Relaxed structures: amorphous Hf92Al8 oxynitride with 27% N

A learned potential made each cell by melting and quenching, and DFT then relaxed it at 0 K.

A cell of the glass, with its volume free (Al3Hf34N17O47), relaxed in r2SCAN+rVV10:
101
Lattice="10.8135 0 0 0 10.8135 0 0 0 10.8135" pbc="T T T"
O 1.966 5.698 0.165
O 2.951 8.791 0.237
Hf 7.44 8.923 0.296
N 7.995 6.813 0.446
O 5.778 4.795 0.534
Hf 1.281 9.814 0.531
Hf 9.759 3.339 0.583
O 0.408 7.836 0.572
O 4.888 7.08 0.666
N 2.495 0.75 0.831
O 5.637 1.971 0.809
N 5.451 9.601 0.779
O 7.858 3.267 1.038
Hf 3.867 5.345 0.976
O 7.917 0.192 1.201
O 10.114 5.352 1.268
Hf 5.94 0.309 1.947
Hf 1.013 6.294 1.927
O 10.578 10.179 1.905
Hf 4.036 8.468 1.965
Hf 6.253 3.804 2.241
N 10.168 2.276 2.254
O 3.042 6.673 2.346
Hf 8.478 6.64 2.471
O 7.702 8.526 2.493
O 4.238 4.091 2.57
O 2.222 9.387 2.6
Hf 9.203 0.557 2.804
Hf 2.49 0.758 2.874
N 10.34 7.277 3.092
O 1.912 2.625 3.181
N 6.782 5.548 3.173
N 4.448 0.796 3.255
N 1.186 5.086 3.648
Hf 0.409 9.038 3.619
O 7.157 0.342 3.694
N 5.063 8.618 3.84
Hf 0.037 3.279 3.91
O 6.773 3.099 4.14
O 9.448 4.898 4.103
Hf 2.943 4.035 4.237
O 0.998 0.171 4.276
Hf 5.593 6.791 4.437
Hf 7.438 9.29 4.541
N 9.426 9.805 4.46
Al 0.025 6.241 4.579
Hf 5.475 1.542 4.908
O 9.534 1.762 4.898
O 4.011 5.632 4.934
O 1.114 7.696 5.027
Hf 7.672 4.827 5.051
N 7.669 7.123 5.143
N 3.931 2.636 5.603
O 1.23 3.404 5.608
Al 4.269 9.094 5.566
O 5.303 10.494 5.821
Hf 10.587 0.102 5.924
O 10.228 6.363 6.318
O 5.021 7.655 6.33
O 2.671 9.283 6.282
Al 8.51 2.102 6.356
O 6.132 4.953 6.457
O 8.824 3.836 6.565
N 6.763 1.727 6.659
O 7.537 9.437 6.706
O 1.451 0.797 6.815
Hf 8.737 7.828 6.946
Hf 2.397 2.62 7.036
Hf 4.296 5.864 6.994
Hf 1.218 7.762 7.07
O 2.336 6.059 7.159
N 10.394 9.205 7.279
O 9.469 1.047 7.381
Hf 5.718 3.254 7.71
Hf 6.202 10.749 7.762
N 3.78 4.03 7.939
Hf 10.062 4.857 7.864
Hf 2.476 10.341 8.1
O 0.967 3.784 8.257
O 8.494 6.477 8.42
N 4.467 10.04 8.518
O 2.392 8.359 8.649
O 2.843 1.473 8.743
O 0.416 6.444 8.696
O 5.494 1.644 9.045
O 4.515 6.34 9.045
Hf 9.638 10.678 9.031
N 6.974 3.904 9.148
Hf 2.278 5.063 9.055
O 7.557 0.059 9.324
O 6.462 8.063 9.493
O 0.776 10.532 9.548
Hf 4.385 8.373 9.691
O 9.718 4.682 9.78
Hf 6.648 5.945 9.894
O 9.208 8.885 9.951
O 9.344 1.817 10.076
Hf 7.224 2.09 10.168
Hf 9.89 6.82 10.275
Hf 3.76 1.817 10.45
O 3.282 3.721 10.555

A cell of the glass, with its volume free (Al3Hf33N17O45), relaxed in r2SCAN+rVV10:
98
Lattice="10.7334 0 0 0 10.7334 0 0 0 10.7334" pbc="T T T"
O 4.497 0.014 0.078
O 6.009 2.429 0.139
Hf 10.71 4.26 0.084
N 8.832 0.314 0.165
O 4.117 4.974 0.193
O 9.306 2.862 0.317
N 4.242 8.002 0.259
Hf 8.693 7.085 0.515
O 1.571 10.555 0.704
O 1.351 3.283 1.17
Hf 5.572 6.039 1.365
O 10.057 8.492 1.535
N 9.925 5.668 1.626
O 2.119 6.055 1.583
Hf 5.607 9.315 1.605
Hf 8.478 1.448 1.823
O 3.862 2.195 1.915
Hf 2.943 4.161 1.883
O 7.494 8.307 1.871
N 6.538 0.537 1.967
Al 5.796 2.545 1.981
O 7.485 3.21 2.087
Hf 2.623 0.685 2.245
O 5.038 4.298 2.418
O 7.23 5.779 2.6
Hf 0.551 7.165 2.582
N 5.13 7.421 2.887
N 4.049 10.126 2.893
O 9.822 2.705 3.007
Hf 8.806 4.484 2.953
O 1.927 8.451 3.13
O 9.169 0.223 3.406
Hf 8.402 9.078 3.427
O 1.444 1.22 3.733
O 5.991 2.334 3.836
O 2.815 4.149 3.894
Al 6.393 6.533 3.974
Hf 3.646 8.305 4.027
Hf 5.398 0.449 4.129
O 10.005 8.13 4.053
O 0.507 6.056 4.276
O 6.618 9.541 4.279
Hf 10.242 1.541 4.534
Hf 4.665 3.48 4.737
O 7.648 7.432 4.84
N 9.002 4.831 4.988
O 5.469 5.486 4.991
N 3.85 1.494 5.169
Hf 1.93 5.223 5.37
Al 2.021 1.432 5.507
Hf 9.528 6.719 5.452
N 3.156 6.82 5.579
O 0.817 2.886 5.74
O 0.553 0.202 5.826
N 4.179 9.349 5.842
O 8.915 2.066 5.991
O 6.213 0.447 6.12
O 5.799 3.445 6.362
Hf 6.617 8.992 6.365
O 8.595 9.343 6.421
O 3.327 4.239 6.618
Hf 9.72 3.907 6.813
Hf 4.825 5.762 6.919
Hf 7.092 2.131 7.008
O 0.756 5.117 7.026
Hf 4.248 0.376 7.083
N 0.632 8.049 7.086
Hf 2.774 8.187 7.074
Hf 10.363 9.808 7.156
O 2.445 1.456 7.281
O 9.179 6.083 7.381
N 6.452 7.079 7.464
Hf 1.843 3.267 7.894
N 8.134 3.545 8.137
O 5.761 9.691 8.15
O 3.035 9.885 8.331
O 5.313 1.652 8.443
N 3.758 6.958 8.412
O 7.753 0.859 8.502
O 5.604 4.762 8.554
Hf 7.574 5.511 8.632
N 0.021 3.134 8.721
Hf 10.697 6.82 8.674
O 10.597 0.116 8.85
Hf 9.346 1.808 9.344
Hf 5.64 7.928 9.274
O 2.913 3.071 9.502
Hf 4.813 3.304 9.576
O 1.227 5.485 9.648
N 9.482 8.181 9.622
O 9.297 5.574 9.83
Hf 6.44 0.454 10.043
O 1.502 8.123 10.02
Hf 2.839 6.553 10.312
Hf 2.968 9.618 10.287
N 6.788 6.454 10.417
O 6.605 9.271 10.502
Hf 10.344 9.734 10.628

A cell of the glass, with its volume free (Al3Hf34N17O47), relaxed in r2SCAN+rVV10:
101
Lattice="10.7412 0 0 0 10.7412 0 0 0 10.7412" pbc="T T T"
O 9.066 5.816 0.185
N 5.253 2.071 0.289
O 8.315 2.191 0.33
O 1.365 5.301 0.318
Hf 7.817 9.449 0.493
Hf 3.186 1.262 0.563
N 6.766 4.504 0.617
Hf 2.236 7.08 0.715
Hf 4.69 9.228 0.763
Hf 10.215 1.582 0.96
O 9.65 10.301 1.052
O 3.842 4.783 1.409
N 0.793 8.27 1.415
O 4.04 7.544 1.548
Hf 6.778 2.665 1.605
Hf 7.859 5.935 1.848
O 0.299 3.077 1.927
N 6.33 9.808 1.903
O 8.543 8.011 2.062
N 3.672 10.579 2.084
Hf 1.913 4.267 2.158
O 2.904 2.32 2.401
O 2.24 6.353 2.675
O 6.292 6.926 2.718
O 8.512 2.464 2.823
Hf 10.453 9.243 2.922
O 0.233 0.755 2.953
Hf 4.539 5.921 3.009
Al 5.253 0.018 3.052
O 5.792 1.656 3.098
N 5.888 4.219 3.38
O 8.742 5.088 3.403
Hf 7.179 8.625 3.564
Hf 2.258 0.681 3.65
O 0.61 4.563 3.836
O 3.126 4.451 3.877
O 1.625 9.555 3.894
O 8.695 9.98 3.869
Hf 10.514 2.603 3.993
Hf 4.453 2.939 4.174
Hf 2.034 7.62 4.267
N 10.709 7.651 4.286
Hf 7.455 3.248 4.444
O 5.834 9.936 4.542
O 3.993 6.936 4.733
Hf 9.96 5.878 4.853
O 7.913 7.273 4.856
O 3.897 0.923 4.978
N 1.57 2.161 4.966
N 9.044 1.928 5.336
Al 8.844 0.099 5.409
N 6.037 2.283 5.666
Hf 1.833 4.155 5.682
O 1.618 6.203 5.702
Al 5.84 0.401 5.905
O 10.496 4.098 6.004
N 3.838 3.763 6.145
N 7.799 4.453 6.105
O 9.846 9.681 6.285
O 7.45 10.612 6.539
Hf 7.49 6.454 6.562
N 2.398 8.466 6.714
Hf 3.556 6.599 6.814
O 9.688 6.678 6.845
Hf 3.387 1.864 6.904
N 5.568 5.952 7.04
Hf 0.383 8.264 6.978
Hf 9.095 3.073 7.069
Hf 5.838 3.837 7.086
O 4.863 0.302 7.445
O 2.288 0.435 7.815
O 1.553 2.842 7.75
O 9.516 1.237 7.969
O 2.357 5.366 7.985
O 7.739 7.995 7.992
O 4.67 8.09 8.031
Hf 8.597 9.977 8.148
Hf 3.339 9.512 8.291
O 4.561 2.782 8.461
N 7.252 2.91 8.498
O 0.112 9.892 8.475
Hf 0.64 1.195 8.71
O 9.96 4.663 8.666
O 7.552 5.642 8.783
O 0.468 7.426 8.92
Hf 5.939 6.908 9.045
Hf 9.334 6.709 9.082
Hf 5.948 1.28 9.212
Hf 1.234 4.318 9.25
N 7.373 10.632 9.614
O 4.465 5.857 9.739
O 9.193 8.588 9.947
O 10.599 2.724 9.984
Hf 8.344 3.927 9.96
O 4.243 10.632 9.995
O 2.586 8.642 10.062
O 2.688 3.135 10.414
Hf 4.601 4.018 10.477
Hf 0.413 9.296 10.463
O 6.299 8.133 10.598
N 1.181 0.557 10.682

A cell of the glass, with its volume free (Al3Hf33N17O45), relaxed in r2SCAN+rVV10:
98
Lattice="10.6687 0 0 0 10.6687 0 0 0 10.6687" pbc="T T T"
Hf 2.437 4.286 -0.001
O 5.492 7.845 0.087
O 9.428 7.057 0.269
O 0.767 8.988 0.279
N 8.243 9.914 0.257
O 5.447 10.522 0.627
O 4.573 5.389 0.677
O 1.621 5.996 0.711
O 3.428 2.903 1.006
Hf 10.011 3.114 0.995
O 7.329 4.066 1.047
N 0.064 0.762 1.407
Hf 5.355 3.563 1.382
O 7.213 6.98 1.759
O 3.634 8.962 1.762
Hf 1.706 10.086 1.788
O 1.148 3.452 1.909
O 9.781 4.957 2.015
Hf 4.849 7.328 2.071
Hf 9.253 7.13 2.292
O 5.327 1.917 2.517
O 8.785 2.482 2.466
O 3.017 0.777 2.615
Hf 5.045 10.527 2.616
Al 2.513 2.537 2.659
Hf 8.931 0.418 2.826
Hf 1.34 5.347 2.781
Hf 7.99 4.35 3.049
O 0.509 7.244 2.968
O 8.751 8.982 2.996
O 5.888 4.3 3.229
N 3.263 6.591 3.25
O 5.8 8.632 3.279
O 3.025 4.064 3.414
N 6.937 0.302 3.593
N 1.194 9.702 3.716
O 8.498 6.115 3.961
O 1.682 2.14 4.338
Al 7.277 9.16 4.263
Hf 6.027 2.248 4.406
Hf 2.014 7.852 4.438
N 9.606 0.702 4.643
N 0.391 5.157 4.594
Hf 2.427 0.291 4.773
Hf 4.001 5.291 4.787
O 4.443 0.915 4.905
N 7.784 3.418 4.942
O 3.523 9.157 4.937
N 5.704 6.292 5.482
Hf 0.986 3.584 5.608
Hf 9.644 6.487 5.572
N 8.535 8.4 5.585
O 5.074 3.629 5.714
Hf 10.191 9.755 5.693
O 0.503 7.768 5.93
O 6.114 9.413 5.923
N 3.009 6.758 6.03
Hf 8.616 1.717 6.142
O 6.587 1.494 6.336
O 2.713 4.279 6.302
Hf 6.824 4.815 6.336
Hf 4.686 7.913 6.262
O 1.381 10.511 6.45
O 10.513 2.337 6.643
Hf 5.092 0.35 6.9
O 8.439 5.863 7.083
N 9.029 10.595 7.235
Hf 7.675 9.15 7.371
N 0.212 4.837 7.54
Hf 4.133 3.551 7.578
Hf 1.881 6.01 7.6
N 3.613 1.63 7.728
O 3.71 9.579 7.683
O 8.263 3.067 7.894
O 5.421 7.674 8.145
N 5.846 4.51 8.192
Hf 2.218 0.313 8.269
Hf 10.234 2.942 8.542
N 6.168 10.327 8.637
O 8.525 7.984 8.739
O 0.435 0.985 8.923
N 3.191 4.938 8.865
Hf 9.527 6.188 8.924
O 0.691 7.09 8.909
Hf 5.007 6.153 9.405
Hf 7.348 3.903 9.589
O 7.164 5.982 9.737
O 3.203 7.58 9.676
Hf 4.44 9.305 9.699
O 9.365 4.412 9.909
O 0.885 3.252 10.077
O 2.835 10.429 10.104
Hf 6.928 0.654 10.211
O 8.899 1.887 10.19
O 5.989 2.524 10.271
Al 1.57 7.499 10.389
Hf 10.093 10.594 10.375
Hf 7.565 7.902 10.629

A cell of the glass, with its volume free (Al3Hf34N17O47), relaxed in r2SCAN+rVV10:
101
Lattice="10.6638 0 0 0 10.6638 0 0 0 10.6638" pbc="T T T"
N 0.942 1.386 0.123
O 4.372 5.632 0.23
O 10.088 6.404 0.153
Hf 3.812 7.666 0.198
Hf 6.357 5.001 0.329
O 5.125 1.357 0.406
O 8.204 4.142 0.474
Hf 2.973 0.645 0.568
O 7.98 1.554 0.867
Hf 10.239 4.486 0.918
O 7.412 6.655 0.883
Hf 3.206 4.125 1.131
O 4.31 9.664 1.064
N 10.166 9.877 1.173
O 2.203 7.022 1.286
N 5.447 3.701 1.733
Hf 1.14 8.84 1.672
Al 8.398 9.806 1.686
O 6.66 10.331 1.681
Hf 6.369 1.771 2.025
O 3.08 2.14 2.011
O 1.327 4.256 2.086
Hf 0.108 1.064 2.181
O 4.85 7.496 2.226
O 9.875 2.888 2.288
N 1.866 10.571 2.427
Al 7.951 6.658 2.553
O 9.105 5.3 2.707
N 7.945 8.457 2.921
N 3.471 5.059 3.13
Hf 3.169 6.997 3.15
Hf 5.669 9.166 3.065
O 9.034 0.288 3.16
Al 8.852 3.692 3.449
O 1.298 7.964 3.526
O 7.173 2.913 3.596
O 5.379 0.659 3.651
Hf 5.27 4.252 3.704
O 6.708 5.893 3.731
Hf 3.219 0.93 3.756
O 3.819 9.397 4.013
Hf 1.877 3.928 4.074
O 1.194 1.911 4.291
N 3.796 2.837 4.41
Hf 8.668 9.637 4.666
O 0.337 4.78 5.005
O 9.078 3.095 5.107
O 3.253 7.21 5.087
N 6.362 8.85 5.074
Hf 1.994 8.942 5.166
O 9.056 7.673 5.313
Hf 7.153 6.928 5.404
Hf 7.315 2.308 5.72
O 5.899 3.836 5.747
N 10.605 9.88 5.739
N 2.832 0.198 5.795
N 7.694 0.333 5.994
Hf 5.116 10.242 6.046
O 2.741 4.738 6.088
Hf 1.002 0.998 6.32
Hf 3.895 3.078 6.403
O 8.137 5.432 6.477
Hf 9.914 4.324 6.569
N 5.523 6.361 6.725
O 5.319 1.561 6.885
Hf 3.348 6.49 6.905
N 1.617 7.961 6.93
Hf 10.204 7.973 6.99
O 4.178 8.694 7.089
O 0.303 2.738 7.302
O 7.974 3.088 7.519
Hf 6.534 4.703 7.659
O 2.729 2.203 7.778
O 10.636 5.9 7.778
N 8.025 8.239 7.781
O 5.997 9.88 7.931
Hf 7.924 10.399 7.905
Hf 5.978 7.856 8.044
O 4.614 4.039 8.052
O 1.189 0.063 8.169
Hf 2.645 9.313 8.393
O 9.302 0.814 8.949
Hf 4.817 2.102 9.013
N 2.99 7.154 8.991
O 6.986 6.123 9.099
N 10.335 8.326 9.076
O 6.757 1.044 9.17
O 3.972 0.13 9.255
Hf 1.308 2.783 9.254
Hf 0.981 6.613 9.397
O 6.378 3.516 9.538
Hf 8.228 2.506 9.793
O 10.067 3.426 9.767
Hf 8.491 7.504 9.868
Hf 0.034 10.309 9.853
O 5.545 8.212 9.966
O 3.227 2.715 10.2
O 1.514 4.683 10.194
O 7.922 9.354 10.441
Hf 5.897 10.193 10.392
N 2.022 9.314 10.453

A cell of the glass, with its volume free (Al3Hf33N17O45), relaxed in r2SCAN+rVV10:
98
Lattice="10.6603 0 0 0 10.6603 0 0 0 10.6603" pbc="T T T"
O 2.295 10.601 0.545
O 8.182 8.526 0.637
O 9.305 3.213 0.716
O 6.565 4.017 0.747
O 8.342 5.725 0.717
Hf 0.351 10.238 0.827
Hf 1.98 6.683 0.879
Al 8.862 1.554 1.048
O 5.371 9.469 1.128
Hf 9.629 7.254 1.247
O 7.151 1.468 1.344
O 5.886 6.796 1.408
O 3.239 8.115 1.407
N 4.378 1.484 1.545
Hf 0.433 3.97 1.451
O 1.787 2.379 1.818
O 2.406 4.963 1.829
Al 6.921 5.388 1.751
Hf 6.796 8.538 2.116
Hf 3.541 10.165 2.086
O 9.954 0.752 2.231
O 0.021 8.829 2.186
Hf 3.543 3.34 2.381
O 0.08 5.892 2.481
Hf 6.032 1.281 2.975
O 8.541 7.668 2.956
O 7.401 10.191 3.168
O 5.45 3.167 3.39
O 10.634 3.468 3.361
N 2.106 10.652 3.443
O 7.222 5.301 3.502
Hf 9.45 9.711 3.586
O 4.812 10.44 3.808
Hf 0.982 1.631 4.011
Al 0.061 5.071 4.132
O 5.973 8.053 4.111
O 2.705 3.043 4.164
O 4.41 5.297 4.566
N 9.966 0.522 4.837
O 6.976 1.335 4.843
Hf 7.938 6.978 4.767
O 0.151 8.64 4.867
Hf 6.213 4.301 5.044
O 1.596 5.443 4.994
O 2.928 8.127 5.229
N 9.666 6.033 5.291
Hf 6.407 9.981 5.258
Hf 3.087 10.391 5.334
N 8.229 8.973 5.416
Hf 4.667 7.058 5.499
Hf 2.989 4.182 5.842
N 1.825 1.219 5.923
Hf 8.807 1.813 5.92
Hf 1.11 7.261 5.856
N 10.322 3.182 6.077
O 4.791 0.499 6.229
N 6.614 6.181 6.172
O 4.826 3.375 6.331
N 7.539 3.451 6.513
Hf 9.867 9.647 6.507
O 5.555 8.611 6.714
Hf 9.22 4.711 6.862
O 3.7 5.908 6.988
O 3.005 9.738 7.275
O 6.832 0.335 7.402
Hf 0.877 2.024 7.455
Hf 5.998 2.269 7.532
N 0.643 8.488 7.507
N 9.526 0.78 7.565
O 0.317 5.986 7.59
N 2.384 3.676 7.847
Hf 6.916 7.459 7.959
N 8.657 8.739 8.148
Hf 4.82 10.147 8.12
O 8.335 6.001 8.588
O 9.83 3.913 8.756
Hf 4.205 4.937 8.795
Hf 10.084 7.468 8.804
O 6.004 3.879 8.901
Hf 1.831 9.515 8.893
Hf 8.193 10.643 8.928
Hf 1.13 4.792 9.036
N 1.391 0.799 9.06
N 4.638 1.347 9.077
O 5.525 6.513 9.144
O 6.209 9.011 9.252
O 7.454 2.017 9.435
O 3.673 9.076 9.514
Hf 8.107 4.228 9.895
N 2.853 6.097 9.864
Hf 2.695 1.834 10.328
O 1.22 3.287 10.331
N 0.445 8.429 10.349
O 9.409 0.39 10.492
Hf 4.816 7.855 10.546
Hf 5.699 2.326 10.627
O 3.957 3.55 10.605
O 0.183 5.848 10.633
